Relaxed point defects in BaSrZrTiN4 (P4mm)

Each is one defect in a periodic cell, named by the atoms that it adds and removes. Nearby atoms may have rearranged, and its site needn't be the most stable one. Unless it was free, the lattice is the bulk crystal's, which may come from another functional.

Sr in place of one Ti atom (Ba8N32Sr9Ti7Zr8, charge -1, atomic moments summing to 0.7 μB), relaxed in r2SCAN:
64
Lattice="-8.0411 -8.0411 0 8.0411 -8.0411 0 0 -8.0411 8.139" pbc="T T T"
Sr -1.987 -14.071 1.103
Sr -2.012 -10.052 1.083
Sr 2.011 -10.072 1.105
Sr 6.029 -10.051 1.075
Sr -6.031 -10.026 1.106
Sr -2.033 -6.03 1.107
N -0.056 -16.139 1.244
Sr 2.013 -14.07 1.175
N -0.051 -12.004 1.243
N 4.087 -12.001 1.244
N -3.95 -8.101 1.243
N -3.96 -12.008 1.348
N -0.042 -8.091 1.347
N 4.082 -8.094 1.35
N -0.041 -3.97 1.349
Sr 1.997 -6.029 1.356
Zr -0.041 -16.125 3.259
Zr -0.04 -12.017 3.258
Zr 4.072 -12.012 3.258
Zr -3.967 -8.09 3.257
Zr -3.988 -12.035 3.352
Zr -0.02 -8.068 3.352
Zr 4.052 -8.066 3.355
Zr -0.019 -3.993 3.354
N 2.013 -16.262 3.815
N -0.178 -14.071 3.837
N 4.205 -14.072 3.816
N 2.012 -11.883 3.822
N -4.021 -14.071 4.118
N -6.028 -12.062 4.113
N 2.012 -8.039 4.113
N 0.006 -6.031 4.119
N -0.024 -18.101 4.202
N -2.02 -16.107 4.202
N -2.02 -12.036 4.201
N 6.043 -12.035 4.197
N -3.993 -10.061 4.206
N -0.023 -10.042 4.2
N 4.048 -10.04 4.206
N -1.997 -8.066 4.198
Ti 2.008 -18.09 4.715
Ti -6.031 -14.071 4.745
Ti -2.011 -14.071 4.719
Ti 6.028 -14.071 4.711
Ti 2.009 -10.052 4.716
Ti -2.011 -18.091 4.798
Ti -2.01 -10.052 4.794
Sr 2.02 -14.073 4.893
N -2.007 -18.091 6.634
N 2.006 -18.033 6.555
N -6.031 -14.07 6.569
N -1.961 -14.071 6.559
N 5.965 -14.07 6.55
N -2.006 -10.051 6.631
N 2.007 -10.107 6.556
Ba -0.001 -20.109 6.679
Ba -4.031 -16.079 6.678
Ba -4.029 -12.061 6.68
Ba -0.001 -8.033 6.681
Ba -0.044 -16.118 6.776
Ba 4.059 -16.124 6.783
Ba -0.045 -12.022 6.778
Ba 4.057 -12.02 6.78
N 2.012 -14.071 7.205

Zr in place of one N atom (Ba8N31Sr8Ti8Zr9, charge +1), loosely relaxed in r2SCAN:
64
Lattice="-8.0411 -8.0411 0 8.0411 -8.0411 0 0 -8.0411 8.139" pbc="T T T"
Sr 2.138 -13.967 1.011
Sr -1.823 -6.074 0.992
Sr -2.115 -14.055 1.084
Sr -1.969 -10.078 1.083
Sr 1.975 -10.022 1.055
N -0.133 -16.595 1.21
N 0.105 -11.989 1.219
Sr 1.897 -6.019 1.19
N -4.011 -12.109 1.311
N 3.935 -12.056 1.35
Sr 5.599 -9.958 1.251
Sr -5.624 -9.88 1.259
N -3.8 -8.064 1.27
N 0.015 -8.128 1.38
N 3.967 -8.012 1.353
N -0.049 -4.397 1.531
Zr -0.045 -16.283 3.199
Zr 0.014 -12.04 3.205
Zr -3.982 -12.108 3.318
Zr -3.872 -8.074 3.286
Zr 3.946 -12.127 3.373
Zr 0.022 -8.077 3.394
Zr 3.963 -8.04 3.375
Zr -0.031 -4.086 3.45
N 2.038 -16.247 3.735
N 0.024 -14.165 3.885
N -1.947 -12.103 3.964
N -2.029 -16.138 4.149
N -3.96 -10.093 4.057
N 3.972 -10.086 4.097
N 4.041 -14.162 4.189
N -3.978 -14.089 4.229
N -6 -12.081 4.196
N 5.966 -12.099 4.17
N 0.031 -10.093 4.219
N 2.004 -8.041 4.216
N -0.022 -18.134 4.279
Ti 2.029 -14.316 4.257
N -1.959 -8.083 4.261
N 0.002 -6.058 4.294
N 1.938 -12.163 4.421
Ti -1.948 -14.145 4.583
Ti 2.046 -18.145 4.695
Ti -2.07 -18.161 4.76
Ti -6.016 -14.07 4.795
Ti 6.018 -14.085 4.8
Ti -1.984 -10.083 4.759
Ti 2.011 -10.085 4.838
Zr 0.375 -13.063 5.853
N -1.551 -13.892 6.416
N 2.093 -18.048 6.521
N -2.084 -18.154 6.59
N -5.993 -14.068 6.62
N 6 -14.058 6.635
N -2.159 -10.024 6.582
Ba 0.005 -20.103 6.684
Ba -0.047 -16.305 6.715
Ba -3.966 -16.058 6.672
Ba 4.012 -16.077 6.687
Ba -3.945 -12.096 6.676
Ba 3.956 -12.115 6.721
N 2.181 -9.938 6.663
Ba -0.013 -7.884 6.697
Ba 0.007 -10.947 7.716

Zr in place of one N atom (Ba8N31Sr8Ti8Zr9, charge +3), loosely relaxed in r2SCAN:
64
Lattice="-8.0411 -8.0411 0 8.0411 -8.0411 0 0 -8.0411 8.139" pbc="T T T"
Sr -2.022 -14.074 1.042
Sr 2.066 -14.027 1.044
Sr 6.157 -10.031 1.045
Sr -1.985 -5.994 1.046
Sr -6.096 -10.042 1.083
Sr 1.87 -5.97 1.119
N 0.024 -15.975 1.234
N -4.091 -11.939 1.234
Sr -2.436 -9.962 1.244
N 0.137 -11.956 1.268
N 4.137 -8.096 1.339
N -4.046 -7.966 1.324
N 0.027 -3.965 1.3
N 4.235 -12.089 1.425
N -0.053 -7.614 1.388
Sr 2.659 -10.233 1.503
Zr 0.052 -16.01 3.212
Zr -4.087 -11.992 3.253
Zr 0.032 -12.017 3.275
Zr -4.022 -7.955 3.334
Zr 0.016 -7.96 3.347
Zr 4.102 -7.982 3.342
Zr -0.002 -4.002 3.313
Zr 4.164 -12.097 3.442
N 0 -18.016 3.968
N -4.035 -13.993 4.039
N -2.029 -11.97 3.993
N -4.029 -9.987 4.01
N 2.004 -16.005 4.081
N -6.055 -12.01 4.096
N 2.06 -12.048 4.093
N 0.03 -10.025 4.098
N 4.099 -10.021 4.111
N -1.998 -8.009 4.132
N 2.062 -8.022 4.122
N -1.929 -15.975 4.233
N 0.028 -6.003 4.233
N -0.009 -14.053 4.326
N 4.031 -14.051 4.327
N 6.102 -12.023 4.353
Ti 1.973 -14.046 4.585
Ti -2.111 -13.875 4.57
Ti -1.923 -17.985 4.72
Ti 2.021 -18.046 4.673
Ti -6.007 -14.058 4.71
Ti -2.006 -10.006 4.683
Ti 2.034 -10.033 4.725
Ti 6.046 -14.092 4.813
Zr -0.736 -15.513 6.018
N 2.187 -18.121 6.467
N -5.969 -14.036 6.531
N 2.025 -10.073 6.539
N -2.01 -10.048 6.506
Ba 0.033 -20.334 6.599
N -1.79 -17.611 6.556
N -2.005 -14.1 6.566
N 6.037 -14.102 6.629
Ba -4.145 -16.059 6.723
Ba 4.007 -16.092 6.719
Ba -4.009 -12.021 6.692
Ba -0.02 -11.97 6.674
Ba 4.091 -11.979 6.694
Ba 0.007 -8.052 6.667
Ba 0.302 -17.583 8.01

Zr in place of one N atom (Ba8N31Sr8Ti8Zr9, charge +5), relaxed in r2SCAN:
64
Lattice="-8.0411 -8.0411 0 8.0411 -8.0411 0 0 -8.0411 8.139" pbc="T T T"
Sr 1.9 -14.069 1.048
Sr 2.069 -10.138 1.035
Sr -5.963 -9.96 1.035
Sr -1.904 -14.072 1.062
Sr -2.061 -10.141 1.05
Sr 5.972 -9.952 1.05
N 0.015 -7.698 1.144
N 0.015 -4.395 1.146
N 0.022 -16.253 1.291
N 3.832 -12.077 1.339
N 0.02 -11.894 1.294
N -4.206 -8.023 1.338
N -3.793 -12.131 1.359
N 4.242 -7.972 1.358
Sr -2.599 -6.024 1.413
Sr 2.568 -6.024 1.481
Zr 0.015 -7.911 3.246
Zr 0.014 -4.154 3.244
Zr 0.015 -16.198 3.288
Zr 3.905 -12.038 3.347
Zr 0.015 -11.948 3.293
Zr -4.133 -8.064 3.346
Zr -3.855 -12.068 3.371
Zr 4.183 -8.034 3.371
N 0.032 -14.074 3.87
N -5.962 -12.161 3.928
N 5.993 -12.145 3.922
N -2.047 -7.959 3.929
N 2.078 -7.943 3.935
N 0.021 -18.244 4.091
N 3.867 -14.073 4.13
N -4 -10.06 4.104
N 4.038 -10.044 4.104
N 0.021 -9.902 4.092
N -3.823 -14.072 4.245
N 0.009 -6.03 4.246
N -1.895 -16.124 4.288
N 1.941 -16.108 4.294
N -1.893 -12.023 4.294
N 1.939 -12.04 4.3
Ti 1.877 -14.073 4.591
Ti -2.025 -18.226 4.677
Ti 2.051 -18.237 4.679
Ti -5.943 -14.072 4.744
Ti 5.966 -14.072 4.709
Ti -2.023 -9.92 4.681
Ti 2.048 -9.909 4.685
Ti -1.828 -14.073 4.792
N -2.058 -18.287 6.496
N 2.082 -18.273 6.49
Ba -0.017 -16.612 6.536
N -5.937 -14.071 6.546
N 5.941 -14.071 6.511
N -2.059 -9.858 6.501
N 2.081 -9.872 6.496
Ba -0.018 -11.537 6.55
Ba 0.002 -20.219 6.683
Ba -3.929 -16.064 6.714
Ba 3.969 -16.087 6.716
N -1.593 -14.075 6.715
Ba -3.932 -12.079 6.714
Ba 3.97 -12.056 6.718
Ba 0.002 -7.926 6.682
Zr -0.032 -14.085 8.097

Zr in place of one N atom (Ba8N31Sr8Ti8Zr9, charge +7), relaxed in r2SCAN:
64
Lattice="-8.0411 -8.0411 0 8.0411 -8.0411 0 0 -8.0411 8.139" pbc="T T T"
Sr -1.934 -14.072 1.004
Sr 1.91 -14.076 1.007
Sr -2.082 -10.094 0.989
Sr 2.051 -10.1 0.986
Sr -5.992 -10.002 0.987
Sr 5.955 -10.015 0.985
N -0.005 -7.695 1.095
N -0.002 -4.365 1.095
N 0.001 -16.224 1.204
N 0.003 -11.921 1.205
N -3.832 -12.115 1.332
N 3.833 -12.105 1.326
N -4.207 -8.001 1.325
N 4.213 -7.988 1.334
Sr -2.569 -6.033 1.279
Sr 2.554 -6.033 1.277
Zr -0.012 -16.298 3.176
Zr -0.013 -11.847 3.177
Zr -0.009 -7.886 3.164
Zr -0.009 -4.178 3.165
Zr -3.905 -12.079 3.315
Zr 3.888 -12.077 3.312
Zr -4.153 -8.028 3.311
Zr 4.139 -8.024 3.316
N -0.015 -18.218 3.94
N -6.002 -12.134 3.925
N 5.975 -12.133 3.935
N -0.011 -9.927 3.94
N -2.066 -7.973 3.933
N 2.041 -7.97 3.924
N -4.032 -10.053 4.02
N 4.012 -10.051 4.018
N 1.818 -15.896 4.143
N 1.819 -12.248 4.143
N -1.84 -15.883 4.154
N -1.843 -12.253 4.156
N -0.014 -6.032 4.175
N -3.961 -14.071 4.34
N 3.93 -14.074 4.323
Ti -2.054 -18.268 4.615
Ti 2.023 -18.261 4.609
Ti -2.055 -9.883 4.613
Ti 2.026 -9.884 4.609
Ti -6.009 -14.073 4.733
Ti 5.98 -14.074 4.732
Ti -2.131 -14.071 4.897
Ti 2.104 -14.072 4.884
N -2.08 -18.25 6.408
N 2.049 -18.247 6.401
N -2.079 -9.896 6.406
N 2.05 -9.899 6.401
Ba -0.019 -16.576 6.463
N -6.006 -14.073 6.528
N 5.969 -14.074 6.526
Ba -0.018 -11.567 6.464
Ba -0.023 -20.204 6.648
Ba -0.021 -7.941 6.647
Ba -4.019 -16.092 6.713
Ba 3.98 -16.096 6.722
Ba -4.018 -12.051 6.715
Ba 3.981 -12.053 6.72
N -1.745 -14.072 6.784
N 1.703 -14.072 6.767
Zr -0.015 -14.071 8.005

Zr in place of one N atom (Ba8N31Sr8Ti8Zr9, charge -1), loosely relaxed in r2SCAN:
64
Lattice="-8.0411 -8.0411 0 8.0411 -8.0411 0 0 -8.0411 8.139" pbc="T T T"
Sr -2.055 -14.075 1.062
Sr 1.992 -14.069 1.101
Sr -6.029 -10.119 1.062
Sr -2.034 -10.052 1.081
Sr 2.01 -9.988 1.076
Sr 6.012 -10.049 1.088
Sr -1.936 -6.032 1.066
N -0.063 -16.115 1.261
N -0.069 -12.03 1.26
N 4.057 -12.013 1.261
N -3.987 -8.088 1.264
N -3.987 -12.017 1.374
N -0.077 -8.123 1.368
N 4.052 -8.09 1.37
N -0.077 -3.941 1.369
Sr 2.03 -6.032 1.514
Zr -0.039 -16.107 3.273
Zr -0.038 -12.038 3.273
Zr 4.035 -12.038 3.273
Zr -4.005 -8.065 3.276
Zr -4 -12.031 3.368
Zr -0.03 -8.07 3.363
Zr 4.042 -8.074 3.364
Zr -0.031 -3.993 3.364
N 1.995 -16.117 3.939
N -0.053 -14.073 3.933
N 1.995 -12.031 3.938
N 4.046 -14.072 3.984
N -4.036 -14.074 4.129
N -6.039 -12.054 4.136
N 2.004 -8.049 4.136
N -0.009 -6.032 4.127
N -0.025 -18.088 4.194
N -2.019 -16.098 4.193
N 6.017 -12.052 4.169
N -2.018 -12.047 4.194
N -0.027 -10.058 4.193
N 4.022 -10.064 4.181
N -4.02 -10.041 4.183
N -2.023 -8.053 4.17
Ti 1.998 -14.073 4.43
Ti 1.995 -18.084 4.736
Ti -2.012 -14.072 4.731
Ti 6.013 -14.073 4.732
Ti 1.995 -10.061 4.729
Ti -2.026 -18.097 4.778
Ti -6.038 -14.072 4.769
Ti -2.027 -10.048 4.781
N -2.011 -14.072 6.549
N -2.024 -18.099 6.615
N 1.999 -18.079 6.558
N -6.048 -14.073 6.583
N 6.015 -14.071 6.555
N 1.997 -10.064 6.551
N -2.027 -10.047 6.618
Ba -0.019 -20.097 6.693
Ba -4.03 -16.087 6.7
Ba 4.002 -16.079 6.746
Ba -4.032 -12.062 6.697
Ba 4 -12.061 6.75
Ba -0.021 -8.048 6.694
Ba -0.034 -16.092 6.758
Ba -0.031 -12.052 6.758
Zr 1.989 -14.078 7.002

Zr in place of one N atom (Ba8N31Sr8Ti8Zr9, charge +4, atomic moments summing to 0.8 μB), loosely relaxed in r2SCAN:
64
Lattice="-8.0411 -8.0411 0 8.0411 -8.0411 0 0 -8.0411 8.139" pbc="T T T"
Zr -0.06 -6.038 0.034
Sr 1.901 -14.064 1.048
Sr -2.059 -10.118 1.04
Sr 2.059 -10.129 1.032
Sr -5.975 -9.984 1.034
Sr 5.981 -9.968 1.039
Sr -1.911 -14.079 1.062
N -0.021 -7.727 1.183
N -0.024 -4.35 1.184
N 0.026 -16.249 1.279
N 3.861 -12.04 1.324
N 0.014 -11.898 1.28
N -4.187 -8.061 1.323
N -3.78 -12.123 1.362
N 4.25 -7.981 1.363
Sr -2.617 -6.031 1.413
Sr 2.56 -6.025 1.502
Zr 0.006 -16.193 3.278
Zr 0.007 -11.953 3.28
Zr 3.924 -12.024 3.335
Zr -4.114 -8.08 3.333
Zr 0.008 -7.923 3.267
Zr 0.009 -4.141 3.266
Zr -3.855 -12.069 3.374
Zr 4.185 -8.034 3.374
N -0.02 -14.073 3.86
N -5.963 -12.15 3.942
N 2.076 -7.954 3.945
N 6 -12.131 3.959
N -2.04 -7.973 3.963
N 0.019 -18.229 4.107
N 3.926 -14.073 4.083
N -3.994 -10.064 4.12
N 4.045 -10.04 4.121
N 0.018 -9.916 4.108
N 1.95 -16.126 4.232
N -3.846 -14.072 4.24
N 1.949 -12.02 4.236
N 0.012 -6.031 4.243
N -1.902 -16.129 4.302
N -1.902 -12.018 4.304
Ti 1.911 -14.073 4.442
Ti -2.02 -18.213 4.704
Ti 2.05 -18.228 4.678
Ti -5.937 -14.072 4.741
Ti 5.968 -14.072 4.712
Ti -2.019 -9.933 4.705
Ti 2.049 -9.917 4.681
Ti -1.822 -14.073 4.798
N -2.053 -18.273 6.525
N 2.082 -18.254 6.494
Ba 0.011 -16.548 6.523
N -5.945 -14.074 6.546
N 5.943 -14.069 6.518
Ba 0.014 -11.599 6.529
N -2.053 -9.876 6.526
N 2.08 -9.887 6.498
Ba 0.002 -20.204 6.678
Ba -3.925 -16.067 6.705
Ba 3.95 -16.061 6.711
N -1.61 -14.073 6.72
Ba -3.931 -12.078 6.706
Ba 3.944 -12.083 6.711
Ba -0.005 -7.94 6.678

Zr in place of one N atom (Ba8N31Sr8Ti8Zr9, charge +6, atomic moments summing to 0.5 μB), loosely relaxed in r2SCAN:
64
Lattice="-8.0411 -8.0411 0 8.0411 -8.0411 0 0 -8.0411 8.139" pbc="T T T"
Sr -1.911 -14.076 0.993
Sr 1.888 -14.071 1.002
Sr -2.08 -10.112 1.01
Sr 2.045 -10.127 1.009
Sr -5.996 -9.982 1.006
Sr 5.961 -9.987 1.008
N -0.005 -7.688 1.094
N -0.007 -4.375 1.094
N -0.002 -16.217 1.234
N -0.005 -11.928 1.234
N -3.815 -12.123 1.328
N 3.816 -12.11 1.319
N -4.229 -7.995 1.319
N 4.223 -7.982 1.327
Sr -2.576 -6.034 1.279
Sr 2.559 -6.031 1.279
Zr -0.008 -16.225 3.218
Zr -0.008 -11.92 3.219
Zr -0.008 -7.898 3.17
Zr -0.007 -4.165 3.17
Zr -3.909 -12.075 3.324
Zr 3.895 -12.072 3.317
Zr -4.146 -8.033 3.317
Zr 4.132 -8.029 3.323
N -0.013 -18.202 3.942
N -6.003 -12.136 3.913
N 5.979 -12.133 3.922
N -0.013 -9.943 3.942
N -2.063 -7.971 3.921
N 2.038 -7.968 3.913
N -4.031 -10.054 4.027
N 4.011 -10.051 4.026
N -1.886 -15.982 4.191
N 1.867 -15.991 4.182
N -1.886 -12.163 4.191
N 1.867 -12.155 4.181
N -0.015 -6.032 4.172
N -3.932 -14.073 4.308
N 3.901 -14.073 4.285
Ti -2.049 -18.237 4.617
Ti 2.02 -18.236 4.612
Ti -2.05 -9.908 4.616
Ti 2.02 -9.909 4.61
Ti -6 -14.072 4.717
Ti 5.97 -14.073 4.713
Ti 2.032 -14.073 4.841
Ti -2.061 -14.073 4.852
N -2.08 -18.26 6.419
N 2.05 -18.256 6.414
N -2.081 -9.886 6.418
N 2.05 -9.887 6.411
Ba -0.017 -16.597 6.477
N -6.001 -14.073 6.516
N 5.96 -14.072 6.51
Ba -0.015 -11.547 6.476
Ba -0.02 -20.215 6.635
Ba -0.022 -7.93 6.635
Ba -3.996 -16.083 6.692
Ba 3.962 -16.082 6.695
N -1.728 -14.071 6.747
N 1.688 -14.073 6.731
Ba -3.999 -12.061 6.692
Ba 3.96 -12.063 6.695
Zr -0.015 -14.073 7.995

Zr in place of one Ba atom (Ba7N32Sr8Ti8Zr9, charge +2), loosely relaxed in r2SCAN:
64
Lattice="-8.0411 -8.0411 0 8.0411 -8.0411 0 0 -8.0411 8.139" pbc="T T T"
N -0.035 -8.039 0.953
Sr -2.04 -14.088 1.09
Sr 1.969 -14.076 1.097
Sr -2.053 -10.06 1.064
Sr 1.987 -10.065 1.067
Sr -6.073 -10.047 1.097
Sr 6.003 -10.035 1.09
Sr -2.056 -6.021 1.063
Sr 1.989 -6.016 1.068
N -0.019 -16.081 1.218
N 0.005 -12.01 1.317
N -3.975 -8.041 1.32
N 3.956 -8.041 1.319
N 0.004 -4.072 1.317
N -4.024 -12.068 1.35
N 4.016 -12.053 1.351
Zr -0.018 -16.082 3.218
Zr -0.028 -8.041 3.229
Zr -0.018 -12.035 3.322
Zr -4.014 -8.041 3.326
Zr 3.978 -8.041 3.325
Zr -0.018 -4.047 3.323
Zr -4.037 -12.065 3.378
Zr 4.003 -12.058 3.379
N -0.025 -18.078 4.011
N -2.018 -16.082 4.002
N 1.974 -16.082 4.006
N -0.025 -14.086 4.011
N -0.028 -10.009 4.076
N -1.995 -8.041 4.08
N 1.941 -8.041 4.051
N -0.029 -6.073 4.076
N -4.017 -14.089 4.241
N 3.972 -14.082 4.229
N -2.02 -12.09 4.229
N 1.973 -12.081 4.226
N -6.068 -12.042 4.225
N 6.021 -12.033 4.229
N -4.069 -10.041 4.228
N 4.023 -10.034 4.24
Ti 1.88 -17.989 4.748
Ti 1.88 -14.176 4.75
Ti -1.932 -17.986 4.752
Ti -1.932 -14.179 4.752
Ti -6.053 -14.068 4.758
Ti 5.998 -14.064 4.761
Ti -2.043 -10.058 4.761
Ti 1.988 -10.055 4.757
N -1.657 -17.711 6.589
N 1.629 -17.736 6.582
N -1.655 -14.454 6.589
N 1.627 -14.43 6.584
N -6.05 -14.062 6.578
N 5.99 -14.057 6.58
N -2.052 -10.065 6.581
N 1.991 -10.06 6.577
Ba -0.037 -20.086 6.711
Ba -4.044 -16.081 6.717
Ba 3.975 -16.082 6.712
Ba -4.065 -12.053 6.684
Ba -0.036 -12.076 6.712
Ba 3.976 -12.068 6.684
Ba -0.033 -8.041 6.665
Zr -0.047 -16.081 6.998

Zr in place of one Sr atom (Ba8N32Sr7Ti8Zr9, charge +2), loosely relaxed in r2SCAN:
64
Lattice="-8.0411 -8.0411 0 8.0411 -8.0411 0 0 -8.0411 8.139" pbc="T T T"
Zr 1.773 -14.312 0.825
Sr -2.072 -14.096 1.068
Sr -6.078 -10.092 1.068
Sr 2.094 -10.109 1.068
Sr 5.961 -10.125 1.105
Sr -2.067 -9.975 1.127
Sr 2.002 -6.036 1.089
Sr -2.092 -5.924 1.063
N 0.34 -15.774 1.262
N 0.543 -12.537 1.3
N -3.996 -12.042 1.302
N 4.184 -11.921 1.344
N -0.032 -8.095 1.301
N 4.08 -8.023 1.337
N -4.443 -7.577 1.291
N 0.044 -3.994 1.347
Zr 0.072 -16.013 3.339
Zr 0.117 -12.167 3.293
Zr -4.04 -12.084 3.314
Zr 4.027 -12.058 3.349
Zr -0.005 -8.057 3.304
Zr 4.023 -8.024 3.349
Zr -4.122 -7.936 3.303
Zr 0.015 -4.023 3.358
N -1.992 -12.096 3.979
N 0.009 -10.089 4.034
N -4.057 -10.036 3.987
N -2.049 -8.04 4.001
N 0.022 -18.06 4.077
N -1.976 -16.059 4.066
N 2.002 -16.058 4.247
N 0.024 -14.071 4.243
N 4.02 -14.064 4.234
N 2.017 -12.059 4.24
N 6.036 -12.059 4.163
N 4.031 -10.044 4.153
N 2.002 -8.018 4.213
N 0.024 -6.048 4.226
N -4.063 -14.082 4.255
N -6.043 -12.108 4.261
Ti -2.039 -10.08 4.634
Ti -2 -18.076 4.749
Ti -2.021 -14.066 4.747
Ti 2.007 -18.102 4.752
Ti -6.075 -14.106 4.847
Ti 2.026 -14.051 4.842
Ti 6.024 -14.077 4.762
Ti 2 -10.053 4.762
N -2.062 -10.095 6.452
N -1.997 -18.064 6.585
N 2.019 -18.107 6.57
N -2.024 -14.054 6.564
N 6.031 -14.102 6.581
N 1.982 -10.043 6.581
Ba -0.107 -8.139 6.625
Ba -0.02 -20.097 6.729
Ba -4.027 -16.089 6.685
Ba 0.006 -16.072 6.716
Ba 4.004 -16.099 6.696
N 2.02 -14.056 6.656
Ba -4.052 -12.082 6.715
Ba -0.028 -12.061 6.689
Ba 4.021 -12.053 6.695
N -6.128 -14.174 6.837

Ti in place of one N atom (Ba8N31Sr8Ti9Zr8, charge +1, atomic moments summing to 1.3 μB), loosely relaxed in r2SCAN:
64
Lattice="-8.0411 -8.0411 0 8.0411 -8.0411 0 0 -8.0411 8.139" pbc="T T T"
Sr 2.077 -14.167 1.024
Sr -2.077 -14.057 1.096
Sr -6.025 -10.063 1.095
Sr 6.007 -9.942 1.106
Sr -1.814 -6.025 1.05
N 4.235 -11.99 1.231
Sr -2.287 -10.155 1.197
Sr 2.177 -10.16 1.202
N 0.141 -16.16 1.326
N -0.2 -11.79 1.266
N -4.08 -8.048 1.341
N 4.005 -7.966 1.315
Sr 1.913 -6.047 1.256
N -4.03 -12.111 1.37
N 0.03 -7.878 1.448
N 0.059 -3.991 1.374
Zr 4.148 -12.008 3.232
Zr 0.04 -16.128 3.346
Zr -0.064 -11.931 3.266
Zr 4.043 -7.998 3.326
Zr -4.045 -12.084 3.393
Zr -4.055 -8.004 3.365
Zr -0.012 -8.022 3.413
Zr 0.039 -4.001 3.386
N 2.039 -11.907 3.719
N -1.973 -16.081 3.985
N 0.01 -13.99 3.995
N 4.076 -13.994 4.104
N -4.074 -10.027 4.105
N 4.067 -10.018 4.066
N -2.057 -8.02 4.119
N 0.045 -18.084 4.236
Ti 2.093 -13.853 4.21
N -6.018 -12.074 4.221
N -2.038 -12.033 4.245
N 6.08 -12.028 4.193
N 2.029 -8.037 4.192
N 0.012 -6.022 4.214
N -3.981 -14.076 4.266
N -0.029 -10.023 4.273
N 1.97 -15.933 4.475
Ti -2.036 -18.107 4.728
Ti -1.931 -14.065 4.669
Ti 2.037 -10.023 4.696
Ti 2.023 -18.097 4.843
Ti -6.02 -14.084 4.799
Ti 6.03 -14.057 4.751
Ti -2.066 -9.995 4.768
Ti 0.532 -14.633 5.881
N -1.447 -14.271 6.488
N 2.091 -10.093 6.529
N -2.198 -18.176 6.563
N -6.025 -14.087 6.621
N 6.004 -14.089 6.585
N -2.103 -9.944 6.597
Ba -0.025 -20.215 6.717
N 2.113 -18.209 6.666
Ba -4.001 -16.084 6.688
Ba 3.965 -16.038 6.711
Ba -3.979 -12.077 6.699
Ba 3.985 -12.095 6.692
Ba -0.008 -8.03 6.716
Ba -0.089 -11.755 6.787
Ba -0.13 -16.842 7.208

Ti in place of one N atom (Ba8N31Sr8Ti9Zr8, charge +3, atomic moments summing to 1.7 μB), loosely relaxed in r2SCAN:
64
Lattice="-8.0411 -8.0411 0 8.0411 -8.0411 0 0 -8.0411 8.139" pbc="T T T"
Sr -2.025 -14.114 1.023
Sr 1.931 -13.956 1.043
Sr 6.067 -10.023 1.039
Sr 2.041 -9.908 0.96
Sr 2.059 -6.12 0.985
Sr -6.104 -10.171 1.066
N -0.024 -15.999 1.22
N 4.055 -11.927 1.227
Sr -2.129 -10.428 1.232
N -3.483 -8.109 1.198
Sr -2.119 -5.725 1.176
N -4.034 -12.144 1.321
N 0.007 -12.131 1.309
N 4.119 -8.047 1.319
N 0.091 -4.048 1.269
N 0.406 -8.02 1.403
Zr -0.06 -16.067 3.2
Zr 4.056 -11.955 3.227
Zr -3.835 -8.058 3.162
Zr -4.031 -12.134 3.324
Zr 0.041 -12.112 3.312
Zr 0.066 -8.049 3.334
Zr 4.023 -8.038 3.322
Zr 0.061 -4.035 3.27
N 0.156 -18.037 3.898
N 4.052 -14.064 3.852
N 6.074 -12.021 3.943
N -1.998 -12.11 4.024
N -4.082 -10.03 3.984
N -1.988 -16.089 4.126
N 2.066 -12.024 4.108
N 0 -10.095 4.111
N 0.012 -6.024 4.149
N 0.16 -14.18 4.237
N -4.02 -14.098 4.194
N 4.051 -10.029 4.176
N -1.996 -8.051 4.17
N 2.016 -8.055 4.244
N -6.017 -12.065 4.28
Ti 2.029 -18.175 4.624
Ti 2.195 -13.909 4.556
Ti -2.018 -18.104 4.677
Ti 6.072 -14.042 4.664
Ti -1.96 -10.105 4.691
Ti -6.032 -14.091 4.794
Ti -2.003 -14.097 4.762
Ti 2.003 -10.046 4.752
Ti 1.225 -15.782 5.779
N 1.855 -17.623 6.419
N -2.032 -18.275 6.479
N 2.108 -14.254 6.494
N 6.021 -13.983 6.47
N -1.967 -10.152 6.497
N -6.043 -14.075 6.61
N -2.088 -13.959 6.567
N 1.98 -10.083 6.571
Ba 0.009 -20.079 6.68
Ba -4.19 -16.1 6.697
Ba 4.283 -16.116 6.698
Ba 0.037 -12.14 6.673
Ba -4.037 -12.046 6.667
Ba 4.011 -12.046 6.697
Ba -0.007 -8.049 6.661
Ba -1.02 -16.165 7.481

Ti in place of one N atom (Ba8N31Sr8Ti9Zr8, charge +5), loosely relaxed in r2SCAN:
64
Lattice="-8.0411 -8.0411 0 8.0411 -8.0411 0 0 -8.0411 8.139" pbc="T T T"
Sr 2.18 -13.949 1.073
Sr -5.846 -10.17 1.071
Sr 1.877 -10.16 1.091
Sr -2.003 -9.956 1.1
N 4.676 -8.041 1.15
Sr -1.983 -6.128 1.099
Sr 1.86 -5.928 1.089
N 0.177 -8.05 1.323
N -4.227 -8.034 1.348
Sr -2.054 -13.575 1.351
N 4.105 -12.277 1.388
N -3.94 -11.859 1.388
N -0.063 -11.844 1.385
Sr 5.979 -10.549 1.355
N -0.061 -4.227 1.386
Zr 4.211 -8.042 3.238
Zr -0.097 -16.082 3.319
Zr 0.123 -8.041 3.329
Zr 4.058 -12.198 3.402
Zr -3.983 -11.925 3.402
Zr -0.012 -11.927 3.392
Zr -4.129 -8.042 3.353
Zr -0.013 -4.155 3.393
N -3.901 -14.029 3.949
N -2.009 -8.042 3.922
N -0.076 -18.133 3.958
N -0.076 -14.03 3.957
N 4.14 -10.096 3.951
N -6.018 -12.068 4.089
N 2.023 -12.056 4.089
N 2.19 -8.041 4.062
N 1.838 -16.082 4.171
N -1.968 -16.082 4.27
N 6.042 -12.241 4.294
N -1.999 -11.882 4.294
N 0.044 -9.952 4.341
N 0.045 -6.13 4.34
N 3.99 -14.17 4.36
N -4.051 -9.954 4.361
Ti 1.884 -18.14 4.727
Ti -5.881 -14.045 4.696
Ti 1.884 -14.024 4.727
Ti 2.159 -10.078 4.696
Ti -1.995 -18.179 4.764
Ti 6.038 -14.273 4.843
Ti -1.995 -13.985 4.763
Ti -2.004 -9.851 4.845
N 1.816 -18.195 6.54
N -5.813 -14.003 6.51
N 1.819 -13.967 6.539
N 2.225 -10.12 6.51
N -1.997 -18.166 6.568
N -2.002 -13.998 6.567
Ba 0.573 -8.04 6.611
Ba -0.027 -20.214 6.747
Ba -3.886 -16.086 6.708
Ba -0.11 -16.078 6.727
Ba 3.433 -16.081 6.652
Ba 4.052 -12.145 6.733
Ba -3.991 -11.973 6.733
Ba -0.029 -11.955 6.746
N 6.048 -14.511 6.802
N -1.994 -9.61 6.806
Ti 6.025 -16.08 7.918
